Relaxed crystal structures

Y4Sb3Te (Pmmm), relaxed in PBEsol:
{"group": "Pmmm", "cell": {"a": 4.321, "b": 6.107, "c": 8.64}, "sites": [["Y", "1a", 0, 0, 0], ["Y", "1c", 0, 0, 0.5], ["Y", "2t", 0.5, 0.5, 0.2432], ["Sb", "1e", 0, 0.5, 0], ["Sb", "2s", 0.5, 0, 0.2514], ["Te", "1g", 0, 0.5, 0.5]]}
